Relaxed surfaces of Sc3O (P-3m1)

Miller indices refer to the conventional cell with roughly a = 3.3 Å, c = 31.8 Å. A slab's termination, or an adsorbate's site, needn't be the most stable one. Unless it was free, the lattice is the bulk crystal's, which may come from another functional.

A (0001) slab (4 O and 12 Sc atoms, net moment 6.9 μB), relaxed in r2SCAN:
16
Lattice="3.2846 0 0 -1.6423 2.8445 0 0 0 45.6136" pbc="T T F"
O 1.642 0.948 7.385
Sc 0 1.896 8.077
O 0 0 9.491
Sc 1.642 0.948 10.821
Sc 0 1.896 13.453
Sc 1.642 0.948 16.157
Sc 0 1.896 18.811
Sc 1.642 0.948 21.476
Sc 0 1.896 24.137
Sc 1.642 0.948 26.802
Sc 0 1.896 29.457
Sc 1.642 0.948 32.161
Sc 0 1.896 34.793
O 0 0 36.123
Sc 1.642 0.948 37.536
O 0 1.896 38.229

A (10-12) slab (16 O and 48 Sc atoms, net moment 19.8 μB), relaxed in r2SCAN:
64
Lattice="3.2846 0 0 0 32.9296 0 0 0 27.4705" pbc="T T F"
Sc 1.642 6.674 7.647
Sc 0 3.947 8.237
Sc 1.642 11.81 8.483
O 0 31.755 8.654
O 1.642 2.5 8.756
Sc 0 9.095 9.035
Sc 1.642 17.087 9.304
Sc 0 1.175 9.473
Sc 1.642 31.22 9.54
Sc 0 14.304 9.833
O 1.642 0.221 10.189
Sc 1.642 22.301 10.158
Sc 0 6.171 10.34
Sc 0 19.546 10.68
O 0 28.911 10.711
Sc 1.642 3.515 10.885
Sc 0 11.417 11.208
Sc 1.642 27.82 11.199
O 0 1.927 11.53
Sc 0 24.797 11.529
O 1.642 31.003 11.56
Sc 1.642 8.643 11.759
Sc 0 16.661 12.021
Sc 1.642 0.429 12.215
Sc 0 30.273 12.459
Sc 1.642 13.879 12.585
Sc 0 21.811 12.852
O 0 32.474 12.979
Sc 1.642 5.684 13.217
O 1.642 28.613 13.179
Sc 1.642 19.063 13.42
Sc 0 2.95 13.585
Sc 0 27.031 13.885
Sc 1.642 10.918 14.05
O 1.642 1.368 14.291
Sc 1.642 24.297 14.254
O 0 30.437 14.491
Sc 0 8.17 14.618
Sc 1.642 16.102 14.886
Sc 0 32.638 15.012
Sc 1.642 29.552 15.255
Sc 0 13.32 15.449
Sc 1.642 21.338 15.711
Sc 0 5.184 15.941
O 0 28.054 15.941
O 1.642 31.907 15.911
Sc 1.642 2.161 16.272
Sc 0 18.564 16.263
Sc 1.642 26.466 16.585
O 0 1.07 16.759
Sc 0 10.435 16.791
Sc 0 23.81 17.131
Sc 1.642 7.68 17.313
O 1.642 29.76 17.282
Sc 0 15.677 17.637
Sc 1.642 31.691 17.93
Sc 0 28.806 17.998
Sc 1.642 12.894 18.167
Sc 0 20.886 18.436
O 1.642 27.481 18.715
O 0 31.155 18.817
Sc 1.642 18.171 18.987
Sc 0 26.034 19.233
Sc 1.642 23.307 19.823

A (10-14) slab (16 O and 48 Sc atoms, net moment 22 μB), relaxed in r2SCAN:
64
Lattice="3.2846 0 0 0 34.3723 0 0 0 26.4917" pbc="T T F"
Sc 1.642 11.156 7.644
Sc 0 8.423 7.671
O 1.642 31.735 8.348
Sc 0 5.172 8.564
Sc 1.642 2.366 8.737
O 0 0.879 8.976
Sc 0 30.888 9.115
Sc 1.642 16.149 9.196
Sc 0 13.351 9.345
Sc 1.642 33.701 9.349
O 1.642 28.961 9.679
Sc 1.642 24.697 9.958
Sc 0 27.552 10.03
O 0 32.795 10.016
Sc 0 10.232 10.222
Sc 1.642 7.364 10.263
Sc 1.642 21.283 10.784
Sc 0 18.389 10.918
O 0 30.61 11.122
Sc 1.642 4.254 11.208
Sc 0 1.491 11.294
O 1.642 34.268 11.62
Sc 0 15.33 11.826
Sc 1.642 29.683 11.783
Sc 1.642 12.452 11.943
Sc 0 32.675 12.038
O 0 27.952 12.138
Sc 0 23.512 12.509
Sc 1.642 26.344 12.525
O 1.642 31.752 12.71
Sc 1.642 9.283 12.926
Sc 0 6.467 13.059
Sc 0 20.372 13.433
Sc 1.642 17.556 13.566
O 1.642 29.459 13.782
Sc 1.642 0.495 13.966
Sc 0 3.328 13.983
O 0 33.26 14.354
Sc 1.642 14.388 14.548
Sc 0 28.536 14.454
Sc 0 11.51 14.666
Sc 1.642 31.529 14.708
O 1.642 26.943 14.872
Sc 0 25.348 15.198
Sc 1.642 22.585 15.284
O 0 30.602 15.369
Sc 0 8.45 15.574
Sc 1.642 5.557 15.708
Sc 1.642 19.476 16.229
Sc 0 16.608 16.27
Sc 1.642 2.142 16.534
O 0 28.416 16.476
Sc 0 33.659 16.462
O 1.642 32.251 16.813
Sc 0 13.489 17.146
Sc 1.642 27.51 17.142
Sc 1.642 10.691 17.296
Sc 0 30.324 17.377
O 0 25.96 17.516
Sc 1.642 24.474 17.754
Sc 0 21.667 17.928
O 1.642 29.477 18.144
Sc 1.642 15.683 18.848
Sc 0 18.417 18.821

A (10-10) slab (16 O and 48 Sc atoms, net moment 26.7 μB), relaxed in r2SCAN with the first 30 atoms held:
64
Lattice="3.2846 0 0 0 32.4344 0 0 0 26.2781" pbc="T T F"
Sc 0 1.485 11.243
Sc 0 6.865 11.243
Sc 0 12.223 11.243
Sc 0 17.548 11.243
Sc 0 22.863 11.243
Sc 0 28.199 11.243
O 0 31.574 11.243
O 1.642 0.86 12.191
Sc 1.642 4.236 12.191
Sc 1.642 9.572 12.191
Sc 1.642 14.886 12.191
Sc 1.642 20.212 12.191
Sc 1.642 25.569 12.191
Sc 1.642 30.95 12.191
O 0 2.903 13.139
O 0 29.531 13.139
Sc 1.642 1.485 14.087
Sc 1.642 6.865 14.087
Sc 1.642 12.223 14.087
Sc 1.642 17.548 14.087
Sc 1.642 22.863 14.087
Sc 1.642 28.199 14.087
O 1.642 31.574 14.087
O 0 0.86 15.035
Sc 0 4.236 15.035
Sc 0 9.572 15.035
Sc 0 14.886 15.035
Sc 0 20.212 15.035
Sc 0 25.569 15.035
Sc 0 30.95 15.035
Sc 1.642 1.178 8.007
O 0 29.149 8.069
Sc 1.642 6.724 8.531
Sc 1.642 12.202 8.503
Sc 1.642 17.588 8.491
Sc 1.642 22.851 8.473
Sc 1.642 28.127 8.505
O 1.642 31.746 8.597
O 0 1.708 9.076
Sc 0 30.782 9.28
Sc 0 9.522 9.397
Sc 0 14.913 9.412
Sc 0 20.253 9.443
Sc 0 3.943 9.486
Sc 0 25.447 9.495
O 1.642 29.456 10.373
O 1.642 3.002 10.62
O 1.642 29.432 15.658
O 1.642 2.978 15.905
Sc 0 6.987 16.783
Sc 0 12.181 16.835
Sc 0 28.491 16.792
Sc 0 17.521 16.866
Sc 0 22.912 16.882
Sc 0 1.653 16.998
O 0 30.727 17.202
O 1.642 0.689 17.681
Sc 1.642 25.71 17.747
Sc 1.642 4.307 17.773
Sc 1.642 9.584 17.805
Sc 1.642 14.847 17.788
Sc 1.642 20.232 17.775
O 0 3.285 18.209
Sc 1.642 31.257 18.271

A (01-16) slab (20 O and 60 Sc atoms, net moment 34.1 μB), relaxed in r2SCAN with the first 26 atoms held:
80
Lattice="3.2846 0 0 0 36.6508 0 0 0 27.5242" pbc="T T F"
Sc 0 14.647 11.464
Sc 1.642 20.674 11.507
Sc 0 26.721 11.539
O 1.642 35.246 12.41
O 1.642 31.032 12.485
O 0 32.997 12.522
O 0 28.783 12.597
Sc 1.642 0.658 13.468
Sc 0 6.704 13.5
Sc 1.642 12.732 13.543
Sc 0 18.77 13.58
Sc 1.642 24.835 13.603
Sc 0 30.921 13.614
Sc 1.642 3.868 13.922
Sc 0 9.934 13.944
Sc 0 34.433 13.91
Sc 1.642 15.971 13.981
Sc 0 21.999 14.024
Sc 1.642 28.046 14.056
O 0 36.571 14.927
O 0 32.357 15.002
O 1.642 34.321 15.04
O 1.642 30.108 15.114
Sc 0 1.982 15.985
Sc 1.642 8.029 16.018
Sc 0 14.057 16.06
O 0 26.527 8.024
O 1.642 29.715 7.983
Sc 0 3.955 8.56
Sc 1.642 9.992 8.625
Sc 0 28.442 8.619
Sc 0 31.259 8.608
Sc 0 16.034 8.664
Sc 1.642 22.115 8.696
Sc 1.642 34.371 8.739
Sc 1.642 25.682 8.847
Sc 1.642 1.178 8.892
Sc 0 7.289 8.965
Sc 1.642 13.334 8.999
Sc 0 19.39 9.037
O 1.642 32.227 9.381
O 1.642 27.6 10.034
O 0 29.943 10.146
O 0 34.156 10.146
Sc 1.642 5.388 10.958
Sc 0 11.423 10.996
Sc 1.642 17.466 11.028
Sc 0 23.539 11.006
Sc 0 36.04 11.004
Sc 1.642 29.379 11.269
Sc 0 2.56 11.373
Sc 1.642 8.619 11.414
Sc 1.642 33.044 11.373
Sc 1.642 20.084 16.11
Sc 0 26.143 16.151
Sc 1.642 32.31 16.151
Sc 1.642 35.974 16.255
Sc 0 5.164 16.518
Sc 1.642 11.237 16.497
Sc 0 17.28 16.528
Sc 0 29.314 16.52
Sc 1.642 23.315 16.566
O 0 31.198 17.378
O 0 35.411 17.378
O 1.642 1.104 17.49
O 1.642 33.127 18.143
Sc 0 9.313 18.487
Sc 1.642 15.369 18.525
Sc 0 21.414 18.559
Sc 1.642 27.525 18.633
Sc 1.642 3.022 18.677
Sc 1.642 6.588 18.828
Sc 1.642 30.983 18.785
Sc 0 0.261 18.905
Sc 0 12.669 18.86
Sc 1.642 18.711 18.899
Sc 0 34.095 18.917
Sc 0 24.748 18.964
O 0 2.177 19.5
O 1.642 35.639 19.542

A (01-11) slab (16 O and 48 Sc atoms, net moment 23.7 μB), relaxed in r2SCAN with the first 25 atoms held:
64
Lattice="3.2846 0 0 -1.6423 32.5589 0 0 0 27.0338" pbc="T T F"
Sc 0 28.422 11.345
Sc 0 4.385 11.549
O 0 1.023 11.844
Sc 0 23.107 11.811
Sc 1.642 31.245 12.049
Sc 0 17.813 12.275
Sc 1.642 25.886 12.519
O 1.642 3.141 12.61
Sc 0 12.507 12.74
Sc 1.642 20.549 12.987
O 0 29.915 13.117
Sc 0 7.17 13.208
Sc 1.642 15.243 13.452
Sc 0 1.811 13.678
Sc 1.642 9.949 13.917
O 1.642 32.033 13.883
Sc 1.642 28.671 14.178
Sc 1.642 4.634 14.383
Sc 1.642 23.355 14.644
O 1.642 1.271 14.678
Sc 0 31.494 14.882
Sc 1.642 18.061 15.109
O 0 3.389 15.444
Sc 0 26.134 15.353
Sc 1.642 12.756 15.574
Sc 0 0.998 7.629
O 0 29.047 8.085
O 1.642 31.669 8.234
Sc 1.642 28.092 8.637
O 1.642 1.434 8.719
Sc 1.642 3.744 8.838
Sc 1.642 22.847 9.046
Sc 0 30.833 9.061
Sc 1.642 17.612 9.532
Sc 0 25.512 9.856
Sc 1.642 12.242 10.013
O 0 2.991 10.064
Sc 0 20.349 10.249
Sc 1.642 6.876 10.368
O 1.642 29.576 10.365
Sc 0 15.03 10.682
Sc 1.642 1.487 10.804
O 0 31.799 10.901
Sc 0 9.69 11.157
O 1.642 30.044 15.624
Sc 0 20.807 15.849
Sc 1.642 7.533 16.064
Sc 0 15.493 16.33
Sc 1.642 2.199 16.571
Sc 0 10.299 16.787
Sc 0 29.191 16.84
O 0 31.415 17.082
Sc 0 4.879 17.242
O 0 1.264 17.339
Sc 0 23.672 17.445
O 1.642 3.874 17.695
Sc 0 18.302 17.871
Sc 1.642 26.522 18.034
Sc 1.642 32.037 18.092
Sc 0 13.086 18.31
Sc 1.642 21.059 18.56
Sc 0 7.974 18.797
Sc 1.642 15.771 19.085
Sc 1.642 10.591 19.525

A (01-12) slab (16 O and 48 Sc atoms, net moment 20.3 μB), relaxed in r2SCAN with the first 26 atoms held:
64
Lattice="3.2846 0 0 0 32.9296 0 0 0 26.5354" pbc="T T F"
Sc 1.642 1.626 11.143
Sc 0 17.94 11.17
O 1.642 32.246 11.548
Sc 0 4.499 11.602
Sc 1.642 20.727 11.644
Sc 0 12.694 12.09
Sc 1.642 28.922 12.132
O 0 1.175 12.185
Sc 1.642 15.481 12.564
Sc 0 31.795 12.59
O 1.642 3.351 12.766
Sc 0 7.417 13.016
Sc 1.642 23.666 13.053
Sc 1.642 10.247 13.482
Sc 0 26.495 13.52
O 1.642 30.561 13.769
Sc 0 2.118 13.945
Sc 1.642 18.431 13.972
Sc 1.642 4.991 14.404
Sc 0 21.218 14.445
O 0 32.737 14.35
Sc 1.642 13.186 14.892
Sc 0 29.413 14.933
O 1.642 1.667 14.987
Sc 0 15.973 15.366
Sc 1.642 32.286 15.392
Sc 1.642 22.497 7.499
Sc 0 25.163 7.998
Sc 0 0.767 8.053
Sc 1.642 17.425 8.438
Sc 1.642 3.643 8.947
Sc 0 20.152 8.948
O 0 31.896 8.878
O 1.642 29.289 8.957
O 1.642 1.33 9.073
Sc 0 28.26 9.308
Sc 1.642 12.192 9.394
Sc 0 15.01 9.841
Sc 1.642 31.134 9.779
O 0 3.003 10.243
Sc 1.642 6.887 10.208
Sc 0 23.026 10.203
Sc 1.642 25.773 10.715
Sc 0 9.753 10.754
O 0 30.017 11.171
O 0 3.895 15.364
Sc 1.642 8.139 15.82
Sc 0 24.16 15.782
Sc 0 10.887 16.333
Sc 1.642 27.026 16.328
O 0 30.91 16.292
Sc 0 18.902 16.694
Sc 1.642 2.778 16.757
Sc 1.642 21.72 17.141
Sc 0 5.652 17.228
O 1.642 32.583 17.462
O 1.642 4.624 17.578
Sc 0 13.76 17.587
Sc 1.642 30.269 17.589
O 0 2.017 17.657
Sc 1.642 16.487 18.098
Sc 0 0.216 18.482
Sc 0 8.75 18.538
Sc 1.642 11.415 19.036

A (10-11) slab (16 O and 48 Sc atoms, net moment 24.3 μB), relaxed in r2SCAN with the first 26 atoms held:
64
Lattice="3.2846 0 0 1.6423 32.5589 0 0 0 26.6545" pbc="T T F"
Sc 1.642 30.417 11.174
O 3.285 0.194 11.379
Sc 1.642 11.596 11.427
Sc 3.285 3.557 11.673
Sc 1.642 16.902 11.892
O 3.285 28.921 11.994
Sc 3.285 8.872 12.14
Sc 1.642 22.195 12.356
O 1.642 2.147 12.502
Sc 3.285 14.166 12.604
Sc 1.642 27.511 12.822
Sc 3.285 19.472 13.069
O 1.642 30.873 13.117
Sc 3.285 0.651 13.322
Sc 3.285 24.809 13.537
Sc 3.285 6.011 13.792
Sc 3.285 30.168 14.007
O 3.285 32.505 14.212
Sc 3.285 11.348 14.26
Sc 1.642 3.308 14.507
Sc 3.285 16.653 14.726
O 1.642 28.673 14.828
Sc 1.642 8.624 14.973
Sc 3.285 21.947 15.19
O 3.285 1.898 15.335
Sc 1.642 13.918 15.438
Sc 3.285 0.576 7.216
O 1.642 31.175 7.511
Sc 3.285 6.318 8.207
O 1.642 1.123 8.3
Sc 3.285 30.295 8.389
Sc 3.285 11.864 8.696
Sc 1.642 3.476 8.916
Sc 3.285 17.161 9.148
Sc 1.642 9.096 9.337
O 1.642 29.067 9.349
Sc 3.285 22.387 9.6
Sc 1.642 14.421 9.843
O 3.285 2.448 9.955
O 3.285 31.195 10.121
Sc 3.285 27.691 10.186
Sc 1.642 19.717 10.33
Sc 1.642 0.884 10.431
Sc 1.642 24.991 10.802
Sc 1.642 6.234 10.896
Sc 3.285 27.276 15.619
Sc 1.642 19.23 15.942
O 3.285 30.545 15.931
Sc 1.642 0.151 16.372
Sc 1.642 24.607 16.4
Sc 1.642 5.841 16.541
Sc 1.642 29.922 16.869
Sc 1.642 11.112 17.011
Sc 3.285 2.813 17.209
O 1.642 31.936 17.253
Sc 1.642 16.427 17.496
O 1.642 1.839 17.639
O 3.285 28.454 17.636
Sc 3.285 8.416 17.713
Sc 1.642 21.757 17.954
Sc 3.285 13.671 18.182
Sc 1.642 27.081 18.285
Sc 3.285 19.047 18.671
Sc 3.285 24.363 19.119

A (10-14) slab (16 O and 48 Sc atoms, net moment 25 μB), relaxed in r2SCAN:
64
Lattice="3.2846 0 0 0 34.3723 0 0 0 24.8158" pbc="T T F"
O 0 30.679 7.425
Sc 0 18.52 7.534
Sc 1.642 21.252 7.547
Sc 1.642 4.24 7.666
Sc 0 1.453 7.79
O 1.642 34.323 8.068
Sc 1.642 30.002 8.22
Sc 1.642 12.59 8.488
Sc 0 15.335 8.463
Sc 0 32.888 8.562
O 0 27.692 9
O 1.642 31.848 9.121
Sc 0 23.535 9.236
Sc 1.642 9.313 9.313
Sc 1.642 26.498 9.338
Sc 0 6.479 9.397
Sc 1.642 17.51 10.128
Sc 0 20.304 10.089
Sc 0 3.328 10.229
O 1.642 29.583 10.217
Sc 1.642 0.622 10.335
O 0 33.321 10.719
Sc 0 11.5 11.011
Sc 0 28.7 10.972
Sc 1.642 14.349 11.067
Sc 1.642 31.724 11.149
O 1.642 26.97 11.422
Sc 1.642 22.54 11.824
O 0 30.781 11.82
Sc 0 25.334 11.892
Sc 1.642 5.564 12.008
Sc 0 8.405 11.958
Sc 1.642 19.392 12.808
Sc 0 16.551 12.858
Sc 0 33.994 12.924
Sc 1.642 2.417 12.992
O 0 28.547 12.996
O 1.642 32.358 13.394
Sc 1.642 10.607 13.749
Sc 1.642 27.605 13.667
Sc 0 13.456 13.804
Sc 0 30.628 13.843
O 0 26.008 14.097
Sc 1.642 24.334 14.481
Sc 0 21.628 14.587
O 1.642 29.746 14.599
Sc 0 4.652 14.726
Sc 1.642 7.446 14.687
Sc 0 18.477 15.419
Sc 1.642 15.644 15.503
Sc 1.642 32.83 15.478
Sc 0 1.421 15.58
O 1.642 27.48 15.695
O 0 31.636 15.816
Sc 1.642 12.367 16.328
Sc 0 26.441 16.254
Sc 0 9.621 16.353
Sc 1.642 29.327 16.596
O 1.642 25.005 16.748
Sc 0 23.503 17.026
Sc 1.642 20.716 17.15
Sc 1.642 3.704 17.269
Sc 0 6.436 17.282
O 0 28.649 17.391

A (10-13) slab (16 O and 48 Sc atoms, net moment 24 μB), relaxed in r2SCAN with the first 30 atoms held:
64
Lattice="3.2846 0 0 1.6423 33.5383 0 0 0 27.4656" pbc="T T F"
Sc 1.642 21.869 11.52
Sc 3.285 10.855 11.564
Sc 3.285 33.286 11.583
Sc 1.642 30.172 11.744
Sc 1.642 8.05 11.807
Sc 3.285 19.064 11.763
O 3.285 28.559 12.3
O 1.642 32.44 12.341
Sc 3.285 16.006 12.919
Sc 1.642 27.03 12.878
Sc 1.642 4.95 12.952
Sc 3.285 24.245 13.126
Sc 3.285 2.166 13.2
Sc 1.642 13.19 13.159
O 1.642 30.294 13.737
O 1.642 0.636 13.778
Sc 1.642 10.132 14.315
Sc 3.285 21.145 14.271
Sc 1.642 32.562 14.334
Sc 1.642 18.34 14.514
Sc 3.285 29.448 14.495
Sc 3.285 7.327 14.557
O 1.642 27.836 15.051
O 3.285 31.717 15.092
Sc 3.285 26.306 15.629
Sc 3.285 4.227 15.703
Sc 1.642 15.282 15.67
Sc 3.285 12.466 15.91
Sc 1.642 23.521 15.877
Sc 1.642 1.442 15.951
Sc 1.642 6.341 7.544
Sc 3.285 3.559 7.897
O 1.642 31.859 8.027
O 1.642 2.071 8.315
Sc 3.285 0.664 8.92
Sc 1.642 11.583 8.913
Sc 3.285 31.26 8.886
Sc 3.285 8.77 9.119
O 3.285 33.216 9.567
O 1.642 29.058 9.815
Sc 3.285 5.656 10.169
Sc 1.642 16.662 10.241
Sc 3.285 27.885 10.23
Sc 1.642 2.946 10.486
Sc 3.285 13.89 10.484
Sc 1.642 25.047 10.485
O 3.285 31.033 10.913
O 3.285 1.32 11.01
O 3.285 0.133 16.299
O 3.285 29.557 16.488
Sc 3.285 9.457 16.997
Sc 1.642 20.486 17.065
Sc 3.285 31.566 17.13
Sc 1.642 6.629 17.216
Sc 1.642 28.633 17.203
Sc 3.285 17.622 17.267
O 3.285 27.194 17.782
O 1.642 30.894 17.978
Sc 1.642 25.679 18.204
Sc 3.285 14.562 18.322
Sc 1.642 11.786 18.586
Sc 3.285 22.85 18.58
Sc 3.285 19.612 19.7
Sc 1.642 16.877 19.894

A (01-13) slab (16 O and 48 Sc atoms, net moment 20.6 μB), relaxed in r2SCAN with the first 32 atoms held:
64
Lattice="3.2846 0 0 -1.6423 33.5383 0 0 0 24.8253" pbc="T T F"
Sc 0 2.401 10.201
Sc 1.642 13.509 10.22
Sc 0 24.523 10.263
Sc 1.642 5.302 10.418
O 0 31.454 10.4
Sc 0 16.326 10.459
Sc 1.642 27.381 10.492
O 0 0.133 10.798
O 1.642 2.038 11.277
Sc 1.642 8.328 11.583
Sc 0 19.383 11.615
O 0 4.255 11.674
Sc 1.642 30.407 11.656
Sc 0 11.187 11.811
Sc 1.642 22.2 11.855
Sc 0 33.308 11.874
Sc 1.642 3.125 12.952
Sc 0 14.233 12.971
Sc 1.642 25.247 13.014
Sc 0 6.026 13.169
Sc 1.642 17.05 13.21
Sc 0 28.105 13.243
O 1.642 32.178 13.151
O 1.642 0.857 13.549
O 0 2.762 14.028
Sc 0 9.052 14.334
O 1.642 4.979 14.425
Sc 1.642 20.107 14.366
Sc 0 31.131 14.407
Sc 0 0.494 14.624
Sc 1.642 11.91 14.562
Sc 0 22.924 14.606
Sc 1.642 1.374 7.158
Sc 0 12.724 7.601
Sc 1.642 23.718 7.628
Sc 0 4.251 7.839
Sc 1.642 15.45 7.803
Sc 0 26.425 7.874
O 0 1.988 8.144
O 0 33.201 8.105
O 1.642 30.637 8.24
Sc 0 7.566 8.837
Sc 1.642 18.647 8.899
Sc 0 29.746 8.877
Sc 1.642 32.479 9.061
O 1.642 3.705 9.195
Sc 1.642 10.419 9.186
Sc 0 21.462 9.211
Sc 1.642 14.972 15.615
Sc 0 26.014 15.64
O 0 32.729 15.63
Sc 0 3.955 15.765
Sc 1.642 6.687 15.948
Sc 0 17.786 15.926
Sc 1.642 28.868 15.988
O 0 5.796 16.586
O 0 0.907 16.681
O 1.642 3.233 16.721
Sc 1.642 10.008 16.951
Sc 0 20.983 17.022
Sc 1.642 32.182 16.986
Sc 0 12.716 17.197
Sc 1.642 23.71 17.224
Sc 1.642 1.521 17.668
